Relaxed structures: I4/mmm La2BiO2(101) on Fm-3m GeTe(111)

2 cells of La2BiO2(101) on 4 of GeTe(111), with [010] along [10-1]; the film is strained by +3.6% and −0.9% in the plane and −1.4% along its normal. The learned potential PET-MAD placed the film on the substrate, for up to three pairs of terminations. DFT then relaxed up to 6 Å on each side of the interface, with the rest of the substrate held and the rest of the film rigid, and the same atoms of each slab alone.

The interface (6 Bi, 28 Ge, 12 La, 12 O and 28 Te atoms), relaxed in r2SCAN+rVV10:
86
Lattice="4.2036 0 0 0 14.5616 0 0 0 48" pbc="T T F"
Ge 2.116 6.057 6.614
Ge 2.116 13.338 6.614
Te 2.106 1.146 8.004
Te 0.015 4.823 7.985
Te 2.106 8.427 8.004
Te 0.015 12.104 7.985
Ge 0.008 0.042 9.539
Ge 0.008 7.322 9.539
Ge 2.106 3.708 10.057
Ge 2.106 10.989 10.057
Te 0.004 2.41 11.521
Te 0.004 9.691 11.521
Te 2.103 6.015 11.607
Te 2.103 13.295 11.607
Ge 2.102 1.214 13.289
Ge 0 4.854 13.289
Ge 2.102 8.494 13.289
Ge 0 12.135 13.289
Te 0 0 15.005
Te 2.102 3.64 15.005
Te 0 7.281 15.005
Te 2.102 10.921 15.005
Ge 0 2.427 16.721
Ge 2.102 6.067 16.721
Ge 0 9.708 16.721
Ge 2.102 13.348 16.721
Te 2.102 1.214 18.437
Te 0 4.854 18.437
Te 2.102 8.494 18.437
Te 0 12.135 18.437
Ge 0 0 20.153
Ge 2.102 3.64 20.153
Ge 0 7.281 20.153
Ge 2.102 10.921 20.153
Te 0 2.427 21.869
Te 2.102 6.067 21.869
Te 0 9.708 21.869
Te 2.102 13.348 21.869
Ge 2.102 1.214 23.585
Ge 0 4.854 23.585
Ge 2.102 8.494 23.585
Ge 0 12.135 23.585
Te 0 7.312 25.326
Te 2.102 10.965 25.331
Te 0.001 -0.001 25.357
Te 2.103 3.631 25.362
Ge 2.103 13.299 26.814
Ge 2.101 5.957 26.871
Ge 4.203 9.645 27.093
Ge 0.003 2.538 27.262
Te 2.102 8.505 28.676
Te 0.001 4.898 28.823
Te 0.003 12.138 28.913
Te 2.104 1.371 28.986
Ge 2.105 10.788 30.095
Ge 2.103 3.629 30.367
O 2.121 13.614 31.602
La 0.018 0.038 31.704
O 0.023 6.624 31.696
La 2.125 7.566 31.953
La 0.022 4.766 33.101
La 2.122 11.973 33.213
O 2.124 5.828 33.45
O 0.02 13.077 33.441
Bi 2.124 1.943 34.134
Bi 0.022 9.241 34.349
O 0.022 5.337 35.377
O 2.123 12.678 35.43
La 2.124 6.449 35.748
La 0.021 13.751 35.746
La 0.021 3.582 36.982
La 2.123 10.863 36.982
O 2.123 4.679 37.253
O 0.022 11.96 37.253
Bi 2.123 0.808 38.457
Bi 0.021 8.088 38.457
O 0.023 4.172 39.226
O 2.124 11.452 39.226
La 2.122 5.305 39.582
La 0.02 12.585 39.582
La 0.022 2.738 41.044
La 2.124 10.019 41.044
O 2.123 3.699 41.198
O 0.021 10.98 41.198
Bi 2.116 0.009 41.354
Bi 0.014 7.29 41.354

The strained slab of I4/mmm La2BiO2(101) alone (6 Bi, 12 La and 12 O atoms), relaxed in r2SCAN+rVV10:
30
Lattice="4.2036 0 0 0 14.5616 0 0 0 23.04" pbc="T T F"
O 0.025 6.546 6.684
O 2.127 13.827 6.684
La 0.025 0.264 7.105
La 2.127 7.545 7.104
La 0.025 4.763 8.279
La 2.127 12.044 8.279
O 2.127 5.858 8.547
O 0.025 13.139 8.547
Bi 2.127 2.034 9.245
Bi 0.025 9.315 9.244
O 0.025 5.434 10.467
O 2.127 12.714 10.467
La 2.127 6.541 10.854
La 0.025 13.822 10.854
La 0.025 3.607 12.021
La 2.126 10.887 12.021
O 2.127 4.704 12.292
O 0.025 11.984 12.292
Bi 2.127 0.832 13.496
Bi 0.025 8.113 13.496
O 0.026 4.196 14.265
O 2.128 11.477 14.265
La 2.126 5.329 14.622
La 0.024 12.61 14.622
La 0.026 2.762 16.083
La 2.127 10.043 16.083
O 2.127 3.724 16.238
O 0.025 11.005 16.238
Bi 2.12 0.034 16.393
Bi 0.018 7.314 16.393

The interface (6 Bi, 28 Ge, 12 La, 12 O and 28 Te atoms), relaxed in r2SCAN+rVV10:
86
Lattice="4.2036 0 0 0 14.5616 0 0 0 50.4" pbc="T T F"
Ge 2.116 6.057 7.643
Ge 2.116 13.338 7.643
Te 2.106 1.146 9.033
Te 0.015 4.823 9.015
Te 2.106 8.427 9.033
Te 0.015 12.104 9.015
Ge 0.008 0.042 10.568
Ge 0.008 7.322 10.568
Ge 2.106 3.708 11.086
Ge 2.106 10.989 11.086
Te 0.004 2.41 12.551
Te 2.103 6.015 12.636
Te 0.004 9.691 12.551
Te 2.103 13.295 12.636
Ge 2.102 1.214 14.318
Ge 0 4.854 14.318
Ge 2.102 8.494 14.318
Ge 0 12.135 14.318
Te 0 0 16.034
Te 2.102 3.64 16.034
Te 0 7.281 16.034
Te 2.102 10.921 16.034
Ge 0 2.427 17.75
Ge 2.102 6.067 17.75
Ge 0 9.708 17.75
Ge 2.102 13.348 17.75
Te 2.102 1.214 19.466
Te 0 4.854 19.466
Te 2.102 8.494 19.466
Te 0 12.135 19.466
Ge 0 0 21.182
Ge 2.102 3.64 21.182
Ge 0 7.281 21.182
Ge 2.102 10.921 21.182
Te 0 2.427 22.898
Te 2.102 6.067 22.898
Te 0 9.708 22.898
Te 2.102 13.348 22.898
Ge 2.102 1.214 24.614
Ge 0 4.854 24.614
Ge 2.102 8.494 24.614
Ge 0 12.135 24.614
Te 0 7.291 26.28
Te 2.1 10.95 26.333
Te 4.2 14.548 26.307
Te 2.101 3.571 26.357
Ge 2.099 13.289 27.853
Ge 2.099 6.164 27.978
Ge 4.202 2.478 28.106
Ge 4.2 9.607 28.217
Te 0 4.889 29.656
Te 2.099 8.413 29.713
Te 4.194 12.169 29.713
Te 2.098 1.258 30.055
Ge 2.1 3.685 31.18
Ge 2.091 11.189 31.472
O 2.088 12.841 32.533
La 4.189 14.035 32.499
La 2.085 6.788 32.74
O 4.187 5.907 32.947
Bi 4.189 9.592 33.197
Bi 2.085 1.896 33.673
La 4.186 4.558 34.758
La 2.087 11.911 34.765
O 4.188 13.159 34.751
O 2.085 5.776 34.913
Bi 4.188 9.39 36.224
Bi 2.085 2.045 36.598
O 4.187 5.55 36.942
O 2.086 12.843 36.93
La 2.085 6.654 37.133
La 4.188 13.944 37.126
La 4.187 3.891 38.541
La 2.086 11.172 38.541
O 2.085 4.997 38.957
O 4.187 12.277 38.957
Bi 2.08 1.01 40.345
Bi 4.182 8.29 40.345
O 4.187 4.495 40.893
O 2.085 11.776 40.893
La 2.084 5.598 41.164
La 4.186 12.878 41.164
La 4.19 2.882 42.403
La 2.088 10.162 42.403
O 2.086 3.872 42.802
O 4.188 11.153 42.802

The strained slab of I4/mmm La2BiO2(101) alone (6 Bi, 12 La and 12 O atoms), relaxed in r2SCAN+rVV10:
30
Lattice="4.2036 0 0 0 14.5616 0 0 0 23.04" pbc="T T F"
Bi 2.08 3.038 6.628
Bi 4.181 10.319 6.627
O 4.183 6.617 6.771
O 2.081 13.897 6.771
La 4.183 0.289 6.939
La 2.081 7.569 6.939
La 4.183 5.052 8.431
La 2.081 12.333 8.431
O 2.081 6.212 8.789
O 4.183 13.493 8.788
Bi 2.082 2.21 9.493
Bi 4.184 9.491 9.493
O 4.183 5.657 10.743
O 2.081 12.937 10.743
La 2.081 6.783 11.053
La 4.183 14.064 11.053
La 4.184 3.808 12.124
La 2.082 11.088 12.124
O 2.081 4.913 12.539
O 4.183 12.194 12.539
Bi 2.076 0.926 13.928
Bi 4.178 8.207 13.928
O 4.183 4.412 14.475
O 2.081 11.693 14.475
La 2.081 5.514 14.746
La 4.182 12.795 14.746
La 4.186 2.798 15.986
La 2.084 10.079 15.986
O 2.082 3.789 16.385
O 4.184 11.07 16.385
